Relaxed structures: P63/mmc YCuO2(11-20) on P4/nmm PrOBr(001)

1 cell of YCuO2(11-20) on 4 of PrOBr(001), with [1-100] along [110]; the film is strained by +2.2% and −4.8% in the plane and +0.7% along its normal. The learned potential PET-MAD placed the film on the substrate, for up to three pairs of terminations. DFT then relaxed up to 6 Å on each side of the interface, with the rest of the substrate held and the rest of the film rigid, and the same atoms of each slab alone.

The interface (24 Br, 22 Cu, 68 O, 24 Pr and 22 Y atoms), relaxed in r2SCAN+rVV10:
160
Lattice="4.1023 4.1023 0 -8.2046 8.2046 0 0 0 56" pbc="T T F"
Br -2.051 4.104 7.559
Br 2.051 4.104 7.559
Br -6.153 8.207 7.559
Br -2.051 8.207 7.559
Pr 0.004 2.05 9.163
Pr -4.098 6.153 9.163
Pr 0.004 6.153 9.163
Pr -4.098 10.255 9.163
O -2.046 2.052 10.376
O -4.095 4.104 10.378
O 0.007 4.104 10.378
O -6.149 6.154 10.376
O -2.046 6.154 10.376
O -8.198 8.206 10.378
O -4.095 8.206 10.378
O -6.149 10.256 10.376
Pr -2.051 4.105 11.595
Pr 2.051 4.105 11.595
Pr -6.154 8.207 11.595
Pr -2.051 8.207 11.595
Br 0 2.051 13.104
Br -4.102 6.153 13.104
Br 0 6.153 13.104
Br -4.102 10.256 13.104
Br -2.051 4.102 15.117
Br 2.051 4.102 15.117
Br -6.153 8.205 15.117
Br -2.051 8.205 15.117
Pr 0 2.051 16.608
Pr -4.102 6.153 16.608
Pr 0 6.153 16.608
Pr -4.102 10.256 16.608
O 0 0 17.794
O -2.051 2.051 17.794
O 2.051 2.051 17.794
O -4.102 4.102 17.794
O 0 4.102 17.794
O -6.153 6.153 17.794
O -2.051 6.153 17.794
O -4.102 8.205 17.794
Pr -2.051 4.102 18.98
Pr 2.051 4.102 18.98
Pr -6.153 8.205 18.98
Pr -2.051 8.205 18.98
Br 0 2.051 20.471
Br -4.102 6.153 20.471
Br 0 6.153 20.471
Br -4.102 10.256 20.471
Br -2.051 4.102 22.484
Br 2.051 4.102 22.484
Br -6.153 8.205 22.484
Br -2.051 8.205 22.484
Pr -0.002 2.055 23.976
Pr -4.107 6.154 23.976
Pr -0.001 6.159 24.008
Pr -4.109 10.256 24.006
O -0.007 0.01 25.183
O -2.04 2.058 25.174
O 2.035 2.054 25.174
O -4.106 4.117 25.175
O 0.002 4.103 25.179
O -2.062 6.159 25.185
O -4.109 8.192 25.173
O -2.052 10.253 25.177
Pr -2.053 4.106 26.362
Pr 2.048 4.108 26.378
Pr -6.158 8.205 26.36
Pr -2.058 8.207 26.378
Br 0.013 2.087 27.928
Br -4.144 6.141 27.929
Br 0.05 6.205 27.919
Br -4.154 10.206 27.916
O 3.091 4.388 30.901
O -2.362 7.14 30.903
Y -0.314 2.328 30.953
O 0.007 4.444 30.964
Cu -1.22 5.751 31.017
Y -4.406 6.449 30.956
O -2.418 10.223 30.967
Cu -3.726 11.45 31.019
Y 1.587 4.505 32.521
Y -2.473 8.641 32.524
O 1.052 2.293 32.614
O -1.787 2.521 32.555
Cu -3.03 3.848 32.599
O -4.365 5.081 32.615
O -4.595 7.918 32.56
Cu -5.919 9.164 32.601
O 3.048 4.381 34.346
Cu -1.094 5.86 34.341
O -2.353 7.181 34.347
Cu -3.835 11.326 34.339
Y -0.406 2.42 34.387
O 0.202 4.576 34.374
Y -4.495 6.536 34.39
O -2.548 10.031 34.374
O 1.019 2.32 36.132
O -1.825 2.535 36.133
Cu -3.12 3.813 36.132
Y 1.65 4.478 36.132
O -4.407 5.1 36.132
O -4.597 7.966 36.132
Y -2.451 8.583 36.132
Cu -5.886 9.251 36.131
Y -0.401 2.427 37.903
O 3.07 4.371 37.904
O 0.226 4.586 37.904
Cu -1.069 5.864 37.903
Y -4.502 6.532 37.903
O -2.356 7.151 37.903
O -2.546 10.018 37.903
Cu -3.835 11.302 37.902
O 1.019 2.32 39.675
O -1.825 2.535 39.676
Cu -3.12 3.813 39.675
Y 1.65 4.478 39.675
O -4.407 5.1 39.675
O -4.597 7.966 39.675
Y -2.451 8.583 39.674
Cu -5.886 9.251 39.674
Y -0.401 2.427 41.446
O 3.07 4.371 41.447
O 0.226 4.586 41.447
Cu -1.069 5.864 41.446
Y -4.502 6.532 41.446
O -2.356 7.151 41.446
O -2.546 10.018 41.446
Cu -3.835 11.302 41.445
O 1.019 2.32 43.218
O -1.825 2.535 43.219
Cu -3.12 3.813 43.218
Y 1.65 4.478 43.218
O -4.407 5.1 43.218
O -4.597 7.966 43.218
Y -2.451 8.583 43.217
Cu -5.886 9.251 43.217
Y -0.402 2.428 44.961
O 3.071 4.383 44.983
O 0.226 4.575 44.983
Cu -1.071 5.862 44.995
Y -4.503 6.532 44.958
O -2.357 7.16 44.982
O -2.547 10.007 44.982
Cu -3.829 11.309 44.993
Cu -3.072 3.861 46.736
Cu -5.936 9.201 46.737
O 1.008 2.308 46.774
O -1.813 2.546 46.776
Y 1.65 4.477 46.826
O -4.385 5.121 46.77
O -4.622 7.94 46.774
Y -2.453 8.582 46.824
Cu -1.155 5.78 48.283
Cu -3.742 11.397 48.284
Y -0.4 2.426 48.405
O 3.184 4.449 48.414
O 0.108 4.508 48.406
Y -4.5 6.527 48.402
O -2.422 7.049 48.414
O -2.48 10.122 48.406

The strained slab of P63/mmc YCuO2(11-20) alone (22 Cu, 44 O and 22 Y atoms), relaxed in r2SCAN+rVV10:
88
Lattice="4.1023 4.1023 0 -8.2046 8.2046 0 0 0 30.72" pbc="T T F"
Y -0.415 2.438 6.635
O 0.11 4.513 6.633
O 3.193 4.458 6.628
Y -4.507 6.535 6.637
O -2.428 7.042 6.633
O -2.483 10.124 6.63
Cu -1.178 5.758 6.719
Cu -3.727 11.414 6.715
Y 1.654 4.474 8.209
Y -2.456 8.585 8.211
O 1.002 2.309 8.258
O -1.821 2.546 8.265
Cu -3.067 3.872 8.291
O -4.389 5.122 8.264
O -4.626 7.945 8.266
Cu -5.958 9.186 8.288
O 0.226 4.577 10.05
Cu -1.079 5.853 10.03
O -2.356 7.158 10.05
Cu -3.823 11.315 10.033
Y -0.406 2.43 10.072
O 3.073 4.383 10.052
Y -4.504 6.532 10.075
O -2.55 10.008 10.052
O 1.018 2.32 11.818
O -1.826 2.534 11.819
Cu -3.122 3.812 11.818
Y 1.649 4.477 11.818
O -4.409 5.099 11.818
O -4.599 7.966 11.818
Y -2.452 8.582 11.818
Cu -5.888 9.251 11.817
Y -0.403 2.426 13.589
O 3.069 4.371 13.59
O 0.225 4.585 13.59
Cu -1.071 5.863 13.589
Y -4.503 6.531 13.589
O -2.357 7.15 13.589
O -2.548 10.017 13.589
Cu -3.836 11.302 13.588
O 1.018 2.32 15.361
O -1.826 2.534 15.362
Cu -3.122 3.812 15.361
Y 1.649 4.477 15.361
O -4.409 5.099 15.36
O -4.599 7.966 15.361
Y -2.452 8.582 15.36
Cu -5.888 9.251 15.36
Y -0.403 2.426 17.132
O 3.069 4.371 17.132
O 0.225 4.585 17.133
Cu -1.071 5.863 17.132
Y -4.503 6.531 17.132
O -2.357 7.15 17.132
O -2.548 10.017 17.132
Cu -3.836 11.302 17.131
O 1.018 2.32 18.904
O -1.826 2.534 18.905
Cu -3.122 3.812 18.903
Y 1.649 4.477 18.904
O -4.409 5.099 18.903
O -4.599 7.966 18.904
Y -2.452 8.582 18.903
Cu -5.888 9.251 18.903
Y -0.403 2.427 20.647
Y -4.505 6.532 20.644
O 3.069 4.383 20.669
O 0.225 4.575 20.669
Cu -1.072 5.862 20.68
O -2.358 7.16 20.668
O -2.549 10.007 20.668
Cu -3.831 11.308 20.679
Cu -3.073 3.86 22.422
Cu -5.937 9.2 22.423
O 1.006 2.307 22.46
O -1.815 2.546 22.462
Y 1.649 4.477 22.512
O -4.387 5.121 22.456
O -4.623 7.94 22.46
Y -2.454 8.582 22.51
Cu -1.156 5.78 23.969
Cu -3.743 11.396 23.97
Y -0.402 2.426 24.09
O 3.183 4.449 24.1
O 0.106 4.508 24.091
Y -4.502 6.527 24.088
O -2.424 7.048 24.1
O -2.482 10.122 24.092
